Relaxed structures: amorphous Al64Zr29Si7 oxynitride with 28% N

A learned potential made each cell by melting and quenching, and DFT then relaxed it at 0 K.

A cell of the glass, with its volume free (Al27N17O45Si3Zr12), relaxed in r2SCAN+rVV10:
104
Lattice="10.7193 0 0 0 10.7193 0 0 0 10.7193" pbc="T T T"
Al 4.278 9.334 0.021
N 6.9 5.052 0.125
Al 3.111 1.543 0.156
N 4.595 2.794 0.216
O 7.628 2.391 0.279
O 3.676 5.346 0.421
O 3.376 10.668 0.713
O 7.706 8.015 0.813
O 2.043 2.687 1.04
Al 9.191 9.136 0.973
O 1.414 6.53 1.065
Al 6.094 2.378 1.24
O 8.55 0.023 1.354
Si 0.363 2.669 1.395
Al 3.447 3.791 1.508
N 4.69 8.652 1.708
Zr 10.209 6.007 1.836
Al 6.905 5.184 1.949
O 6.027 0.872 2.022
Zr 3.292 6.955 1.95
N 0.203 4.126 2.246
O 10.084 8.216 2.193
O 2.097 8.808 2.284
O 10.686 1.418 2.351
Al 3.417 10.015 2.43
O 6.293 3.669 2.504
Zr 6.44 8.146 2.55
O 5.577 6.188 2.594
O 8.333 5.8 2.741
Al 7.546 0.516 2.775
N 3.17 5.011 2.934
O 2.476 0.719 2.99
O 4.077 2.762 3.102
Al 0.898 0.942 3.696
Zr 0.81 8.291 3.742
N 7.212 9.668 3.673
O 8.088 1.772 3.887
Zr 1.398 4.62 3.917
Zr 4.967 4.424 3.959
O 2.671 7.24 3.985
N 0.077 6.234 4.064
O 4.147 10.139 4.1
Zr 3.581 1.424 4.547
O 5.448 7.876 4.572
O 1.45 2.371 4.665
O 0.846 10.169 4.663
O 6.78 5.05 4.984
Zr 8.951 5.488 4.958
Al 3.798 7.569 5.219
Zr 5.938 9.866 5.162
O 5.48 1.148 5.331
Si 8.713 2.22 5.29
N 9.769 3.556 5.305
O 7.961 7.315 5.425
Al 6.28 6.634 5.637
O 4.408 3.397 5.805
O 4.459 5.982 5.766
O 1.218 8.118 5.91
O 9.379 0.921 6.027
Al 0.653 3.13 6.119
N 1.818 4.606 6.129
O 2.648 0.672 6.331
Al 1.9 9.731 6.259
O 7.496 2.643 6.446
Al 5.722 2.409 6.492
O 3.658 8.817 6.473
Zr 0.892 6.386 6.842
O 6.924 10.262 6.935
Al 3.572 4.841 6.951
N 9.604 6.04 6.969
O 6.318 7.479 7.215
Al 8.331 7.506 7.205
Al 8.66 10.618 7.228
O 9.323 9.026 7.492
O 0.598 2.282 7.685
Al 1.913 1.054 7.904
O 2.928 6.427 7.868
O 1.152 10.136 7.926
N 5.804 1.959 8.306
Al 7.673 2.432 8.261
Zr 4.616 8.003 8.274
N 4.433 4.297 8.531
Al 6.384 0.151 8.567
N 8.222 0.761 8.835
O 8.81 3.687 8.783
Al 10.638 9.093 8.763
O 0.637 4.819 8.945
Al 9.825 5.997 8.946
N 0.448 7.357 8.909
Al 10.634 3.216 9.04
O 8.318 7.004 8.957
N 3.037 1.727 9.088
Si 4.437 2.701 9.119
N 5.27 9.65 9.26
O 5.532 6.82 9.7
Zr 1.995 6.398 9.789
Al 5.119 5.109 10.059
O 3.216 8.032 10.067
O 9.976 9.787 10.248
Al 7.21 6.825 10.258
Al 8.952 0.982 10.578
N 10.239 2.433 10.64
Al 8.423 3.931 10.558
O 9.504 5.406 10.706

A cell of the glass, with its volume free (Al25N17O42Si3Zr12), relaxed in r2SCAN+rVV10:
99
Lattice="10.4693 0 0 0 10.4693 0 0 0 10.4693" pbc="T T T"
O 8.223 5.744 0.021
O 0.217 2.137 0.615
Si 0.983 3.613 0.709
O 7.329 8.403 0.714
Al 5.679 7.741 0.815
N 1.458 9.582 0.948
O 9.817 7.349 1.051
N 6.841 0.619 1.201
O 7.112 3.787 1.441
O 0.128 4.79 1.37
O 2.337 3.512 1.588
Al 8.975 5.843 1.644
N 2.316 6.908 1.773
N 3.835 1.225 1.894
O 5.218 6.401 1.893
O 4.887 8.936 1.919
Al 10.204 1.193 2.049
Al 0.144 8.602 2.044
Al 7.706 9.546 2.048
Al 7.314 2.171 2.15
Al 2.432 10.458 2.251
N 9.468 10.019 2.374
Al 6.181 4.99 2.466
Si 3.544 2.834 2.56
O 4.734 3.912 2.573
O 7.553 6.294 2.679
O 1.237 1.116 2.961
N 8.936 2.084 3.083
Zr 1.11 5.937 3.088
Zr 3.874 7.383 3.07
Zr 5.198 0.037 3.321
O 6.152 1.846 3.435
O 9.509 5.211 3.378
O 0.343 7.655 3.523
N 3.064 9.56 3.776
N 7.279 9.698 3.921
Al 8.858 0.342 4.043
Al 9.631 3.524 3.97
O 6.807 4.417 4.098
N 3.362 2.665 4.314
O 2.723 5.884 4.311
Al 8.034 5.695 4.358
N 0.861 3.468 4.654
N 5.007 7.727 4.811
Zr 1.703 1.504 4.905
Zr 5.475 3.008 4.92
Al 6.746 8.446 5.181
O 4.98 0.312 5.32
O 9.976 0.806 5.389
O 8.997 4.266 5.544
O 4.796 4.843 5.604
Zr 3.484 9.038 5.722
Zr 2.793 4.45 5.77
N 7.462 6.772 5.77
Al 5.564 6.367 5.951
O 7.123 2.304 6.071
Al 0.193 3.717 6.359
O 2.103 7.868 6.428
O 2.385 0.258 6.592
Al 8.097 3.494 6.847
O 9.871 8.954 6.779
O 6.131 9.096 6.761
O 4.78 2.332 6.862
O 1.697 2.567 6.858
O 1.125 5.095 6.899
Al 9.71 0.151 7.048
Zr 6.116 0.673 7.04
Al 0.628 7.963 7.441
Al 8.258 6.533 7.504
O 4.967 6.883 7.514
O 9.62 3.034 7.596
O 8.095 0.505 7.679
Si 1.995 1.245 7.88
O 3.569 4.49 7.866
O 7.537 4.803 7.859
Al 4.195 2.953 8.38
N 9.954 6.675 8.39
Al 5.793 8.313 8.415
N 0.423 0.835 8.509
Al 0.865 5.463 8.625
O 7.443 7.625 8.672
Al 4.13 5.969 8.818
O 1.444 8.691 8.886
N 5.838 10.24 9.023
N 3.163 1.532 9.054
Al 10.058 2.399 9.212
O 2.343 6.161 9.307
O 5.554 2.58 9.538
O 0.788 3.859 9.534
Zr 7.745 0.205 9.768
O 8.361 2.265 9.771
O 5.358 5.153 9.791
N 4.556 7.81 9.827
Al 0.572 9.901 9.78
Zr 7.023 4.215 9.86
O 9.34 9.386 9.854
Al 8.792 7.521 9.96
Zr 4.723 0.954 10.372
Zr 2.586 7.844 10.437

A cell of the glass, with its volume free (Al27N17O45Si3Zr12), relaxed in r2SCAN+rVV10:
104
Lattice="10.6952 0 0 0 10.6952 0 0 0 10.6952" pbc="T T T"
Al 2.505 2.95 0.28
Al 0.001 4.5 0.337
Al 7.943 7.621 0.273
O 5.868 10.523 0.446
O 9.669 7.562 0.587
Al 6.317 1.574 0.68
O 2.768 1.306 0.884
Al 1.418 0.119 0.953
O 0.929 3.214 1.109
O 5.878 4.879 1.154
Si 8.919 0.944 1.398
O 1.905 7.315 1.373
O 10.432 0.324 1.495
O 3.351 3.968 1.476
O 6.862 7.872 1.714
Al 0.118 7.048 1.782
Al 6.435 9.623 1.85
O 10.411 5.273 2.022
O 8.879 2.395 2.191
Al 4.969 3.869 2.237
N 5.628 2.137 2.291
O 2.293 10.103 2.333
N 7.973 10.563 2.34
Al 2.132 8.431 2.766
Zr 1.801 4.029 2.914
Zr 3.725 0.901 2.989
N 5.278 10.13 3.129
Zr 9.094 4.032 3.291
N 0.324 8.132 3.309
Al 7.053 7.072 3.368
N 7.627 5.368 3.466
Zr 9.392 9.63 3.759
Zr 6.762 1.098 3.911
N 2.449 2.417 3.979
N 4.704 4.49 3.986
O 8.165 8.219 4.045
N 1.949 5.62 4.074
N 3.105 8.055 4.248
Al 4.482 9.224 4.463
Al 6.482 4.496 4.586
Al 0.858 6.95 4.628
O 5.697 7.189 4.604
O 7.648 2.998 4.684
N 10.59 3.7 4.81
Zr 3.709 6.143 4.948
O 3.23 10.563 4.918
O 8.339 0.288 5.035
N 5.155 1.513 5.05
Al 1.013 2.19 5.241
O 0.366 0.533 5.277
O 10.063 6.297 5.449
Zr 3.946 3.056 5.553
O 5.636 9.467 5.815
O 9.936 9.184 5.855
Zr 1.717 9.562 5.92
Si 10.326 4.785 6.112
O 1.437 7.51 6.219
Al 6.177 7.891 6.212
Al 9.522 0.284 6.411
N 6.346 4.472 6.386
Al 7.908 3.111 6.502
Al 9.388 7.658 6.522
O 3.404 4.95 6.634
O 7.71 7.266 6.715
N 1.973 2.466 6.763
Zr 4.666 0.305 6.899
O 9.328 2.026 6.89
O 8.946 4.576 6.962
O 3.328 9.356 7.181
O 0.798 5.068 7.299
O 4.553 2.4 7.422
O 5.354 7.104 7.583
Al 2.264 4.067 7.651
Zr 7.091 5.537 7.793
O 0.97 9.974 7.826
Al 1.042 6.834 7.851
O 7.338 2.842 8.208
N 10.082 7.504 8.206
O 8.991 10.552 8.174
N 5.986 0.091 8.362
Al 1.89 1.664 8.425
Al 5.634 2.862 8.671
Al 4.205 7.648 8.802
O 3.162 0.534 8.855
N 2.37 7.474 8.869
Al 2.441 9.47 8.888
Zr 9.271 2.299 9.06
O 5.628 4.592 9.147
O 2.513 3.261 9.237
O 0.401 1.592 9.342
Zr 10.168 9.136 9.296
Al 7.514 10.537 9.272
O 4.096 9.138 9.747
Al 4.727 0.128 9.766
O 9.408 4.01 10.007
O 6.993 6.461 10.021
O 8.095 9.065 10.008
O 5.162 2.024 10.132
O 1.22 5.458 10.305
O 4.291 6.474 10.315
O 1.258 9.655 10.335
Si 5.666 5.577 10.456
Al 2.433 6.654 10.508
N 8.1 1.24 10.575

A cell of the glass, with its volume free (Al27N17O43Si2Zr12), relaxed in r2SCAN+rVV10:
101
Lattice="10.6252 0 0 0 10.6252 0 0 0 10.6252" pbc="T T T"
Al 9.109 1.798 0.056
O 5.566 8.593 0.224
Al 1.929 6.971 0.437
Al 2.839 4.189 0.5
Al 4.043 9.413 0.535
N 2.75 2.381 0.619
Si 4.94 6.064 0.652
O 10.339 3.032 0.785
Al 1.038 1.844 0.885
O 4.591 4.502 1.053
N 1.654 5.358 1.25
N 2.492 8.601 1.151
N 4.568 0.304 1.321
Zr 9.116 4.67 1.279
Al 6.322 1.047 1.533
O 8.224 1.601 1.575
N 8.746 7.036 1.561
O 1.567 0.394 1.854
Zr 6.897 8.16 1.887
O 7.314 10.116 1.881
O 5.34 6.728 2.058
O 7.348 4.41 2.327
Al 5.594 3.989 2.475
O 10.109 9.492 2.525
Zr 3.374 1.399 2.639
Al 8.879 0.237 2.699
N 5.466 2.205 2.866
Al 9.706 7.809 2.89
Al 1.108 5.293 2.973
Zr 1.816 9.13 3.024
O 0.749 7.169 3.101
N 9.986 4.453 3.222
N 2.152 3.108 3.55
O 9.966 1.462 3.713
O 3.305 7.817 3.689
O 4.723 4.856 3.768
N 6.548 8.251 3.806
Al 0.337 2.897 3.891
Al 8.204 4.367 3.977
O 3.019 10.49 3.995
O 8.104 0.019 4.34
Zr 4.965 7.009 4.347
Al 6.023 1.988 4.575
O 9.518 7.57 4.625
O 1.517 5.466 4.812
N 7.605 2.884 4.944
Al 6.746 9.644 4.926
Zr 3.345 4.084 5.042
N 7.411 5.634 5.049
Al 0.662 7.099 4.975
Al 8.793 1.466 5.108
O 5.884 0.495 5.492
Al 3.156 9.48 5.505
N 1.454 8.65 5.58
O 4.744 2.696 5.683
O 0.099 3.079 5.657
N 4.642 8.517 5.861
Zr 8.41 6.959 6.198
Zr 6.481 4.311 6.39
N 4.727 5.422 6.388
Al 0.622 4.664 6.457
N 7.241 8.737 6.544
O 10.535 6.301 6.561
O 3.403 0.152 6.685
O 9.288 1.003 6.803
O 2.285 4.138 6.905
Al 5.01 1.198 7.066
Si 5.621 8.831 7.139
Al 10.513 2.227 7.237
Zr 0.869 8.244 7.538
O 9.529 8.572 7.514
O 6.468 2.491 7.628
O 7.786 5.379 7.684
O 10.219 3.88 7.877
O 2.322 6.938 7.912
Zr 8.244 9.983 7.966
O 5.878 10.264 7.982
O 1.366 1.878 8.09
Al 2.621 0.491 8.208
Zr 3.895 5.988 8.183
Al 2.693 3.084 8.29
O 5.364 7.647 8.269
O 1.236 9.98 8.401
N 3.956 1.818 8.53
Al 8.898 4.576 8.78
Al 6.942 2.182 9.254
O 3.053 4.43 9.349
O 8.134 0.844 9.418
Al 6.418 7.675 9.639
O 8.043 8.314 9.596
O 3.17 10.319 9.824
O 8.241 3.307 9.866
O 9.379 5.647 10.041
N 0.49 7.86 10.095
O 6.206 6.041 10.25
Al 4.144 1.414 10.365
O 3.67 6.628 10.413
Al 9.38 7.37 10.428
O 10.566 0.763 10.53
Zr 1.173 9.74 10.499
O 5.886 1.974 10.601

A cell of the glass, with its volume free (Al25N17O42Si3Zr12), relaxed in r2SCAN+rVV10:
99
Lattice="10.7787 0 0 0 10.7787 0 0 0 10.7787" pbc="T T T"
Al 2.964 3.355 0.142
O 4.584 2.677 0.275
O 3.597 5.051 0.376
Zr 5.117 0.621 0.481
O 9.268 2.374 0.521
Zr 5.329 8.196 0.743
O 9.133 9.291 0.826
Zr 8.277 0.575 0.901
N 3.18 7.851 0.88
O 2.706 0.112 1.107
Al 1.222 1.123 1.126
N 6.821 4.162 1.346
N 6.543 10.051 1.28
O 1.97 2.766 1.433
Al 7.71 5.789 1.382
Al 0.823 7.183 1.567
O 7.096 7.381 1.733
O 10.598 0.318 1.841
Al 3.381 6.075 1.806
Al 2.768 9.329 1.921
Al 7.789 8.893 2.009
O 1.624 5.733 2.182
Zr 8.945 3.241 2.369
O 4.861 6.819 2.41
O 10.061 7.433 2.446
O 1.193 8.817 2.412
Al 10.285 9.408 2.441
O 4.901 1.336 2.476
Zr 5.273 3.376 2.486
O 8.014 1.412 2.76
O 10.76 3.27 2.817
O 8.718 5.242 2.758
Al 1.647 3.972 2.868
O 3.638 4.521 2.859
O 4.151 9.322 3.117
N 8.646 9.535 3.485
Al 4.524 0.196 3.782
Al 9.711 6.3 3.787
Al 4.938 7.797 3.858
Al 7.911 0.396 4.402
N 5.737 3.658 4.405
O 2.967 0.598 4.507
O 0.075 5.239 4.498
N 2.126 3.576 4.673
N 5.985 0.32 4.879
N 6.384 8.193 4.907
Si 8.106 8.486 4.863
O 4.155 6.749 5.034
Zr 3.996 4.582 5.156
N 9.019 7.137 5.214
O 8.249 1.897 5.43
Si 0.822 4.282 5.52
Zr 5.983 2.209 5.818
Zr 2.264 1.679 5.911
N 8.219 9.818 5.942
O 0.148 2.897 6.102
O 4.028 2.678 6.267
Al 5.494 7.025 6.34
Al 6.298 9.846 6.255
Al 9.248 2.776 6.66
Al 8.704 6.207 6.75
O 0.729 0.482 6.841
O 8.805 4.458 6.837
O 1.376 5.157 6.763
O 5.008 5.254 6.803
N 5.277 8.728 7.391
N 7.047 6.525 7.476
O 6.78 0.408 7.601
O 6.507 3.01 7.569
Zr 8.896 10.412 7.71
O 3.238 0.458 7.781
Al 6.4 4.799 7.927
N 9.132 1.716 8.312
O 9.755 6.501 8.304
Al 4.08 9.736 8.37
Al 6.562 7.936 8.532
Zr 1.365 0.015 8.597
Al 7.272 1.801 8.609
Zr 1.016 5.548 8.669
O 10.455 9.588 8.837
N 2.954 6.451 8.884
O 7.971 8.968 8.902
O 2.472 9.128 8.922
O 2.66 3.867 9.256
O 5.258 4.596 9.335
O 7.592 4.154 9.361
Al 9.045 5.092 9.374
N 10.605 4.176 9.524
Si 3.744 5.153 9.464
Al 10.175 2.464 9.727
Zr 9.623 7.985 9.941
O 5.865 7.259 9.984
Al 2.4 7.755 10.002
O 0.808 1.36 10.124
O 4.724 9.853 10.052
N 6.806 1.575 10.389
Al 6.294 3.518 10.476
N 0.67 7.277 10.478
O 8.672 6.233 10.712

A cell of the glass, with its volume free (Al26N16O43Si3Zr11), relaxed in r2SCAN+rVV10:
99
Lattice="10.5655 0 0 0 10.5655 0 0 0 10.5655" pbc="T T T"
Zr 4.476 6.418 0.205
Al 5.549 9.525 0.152
Zr 10.485 4.6 0.393
Al 1.845 7.559 0.637
N 6.584 6.161 0.653
O 10.129 2.564 0.774
O 4.776 4.263 0.785
O 5.45 0.67 0.896
O 7.417 3.415 1.044
O 9.942 10.392 0.954
Al 1.234 0.086 1.21
Al 6.944 1.687 1.267
N 4.856 8.244 1.355
O 2.744 6.246 1.506
N 2.843 1.757 1.552
Al 6.329 4.589 1.578
N 1.903 9.026 1.662
O 7.597 8.739 1.772
Si 4.391 1.224 2.132
O 9.906 5.528 2.083
Al 8.773 9.886 2.188
Al 9.574 1.851 2.316
Zr 6.449 7.4 2.471
N 7.999 0.957 2.561
O 0.576 1.054 2.816
N 5.527 2.261 2.903
Al 1.854 2.339 3
O 1.28 4.043 2.993
Al 2.561 5.292 2.98
Zr 3.376 8.662 3.056
O 4.175 10.492 3.098
O 6.554 5.081 3.256
O 9.339 3.128 3.431
Al 10.167 4.664 3.538
O 9.498 9.52 3.741
O 3.859 4.458 3.821
Al 6.789 1.278 3.969
O 4.833 7.383 3.997
O 2.281 6.578 4.144
Al 5.497 3.764 4.155
O 7.662 7.517 4.393
O 2.124 1.962 4.667
O 2.349 9.557 4.841
O 6.923 10.331 4.912
Zr 0.456 10.442 4.899
Al 8.727 2.942 5.113
Al 8.353 9.031 5.078
N 6.839 2.768 5.214
N 9.354 4.807 5.239
Zr 7.442 5.732 5.216
O 9.589 1.395 5.372
Zr 3.825 6.123 5.397
O 5.551 5.038 5.633
O 9.914 9.091 6.079
Al 3.165 9.996 6.339
Zr 2.214 2.421 6.521
Al 6.292 9.995 6.547
O 2.742 4.429 6.658
O 4.751 9.212 6.667
O 7.615 8.898 6.845
N 1.037 0.628 6.873
O 3.74 1.082 6.91
Al 9.952 1.551 7.136
Al 6.778 2.698 7.168
O 8.572 2.853 7.17
O 7.801 5.776 7.187
O 3.435 6.931 7.176
O 0.406 3.126 7.302
Zr 9.643 4.702 7.41
Al 9.17 9.122 7.716
N 6.353 0.911 7.788
O 2.57 9.311 7.827
O 0.402 6.265 7.976
Al 3.985 8.304 8.311
N 9.166 0.32 8.358
Zr 2.395 5.441 8.391
Al 4.582 0.806 8.481
Al 1.28 10.267 8.47
N 6.438 3.741 8.728
O 0.224 8.843 8.722
O 8.801 7.575 8.867
Si 7.546 0.433 9
O 5.472 7.399 9.049
O 4.206 5.164 9.074
Zr 7.162 6.262 9.126
Si 10.397 7.33 9.096
O 3.889 2.216 9.372
O 4.422 9.858 9.37
N 9.012 4.74 9.489
Al 4.874 3.677 9.647
O 2.849 7.369 9.697
O 7.042 9.666 9.764
Al 7.831 3.357 9.859
N 1.688 4.082 9.918
N 1.207 0.832 9.954
Al 9.832 1.026 10.172
N 7.948 1.552 10.188
Al 2.302 2.339 10.346
O 0.35 6.843 10.537
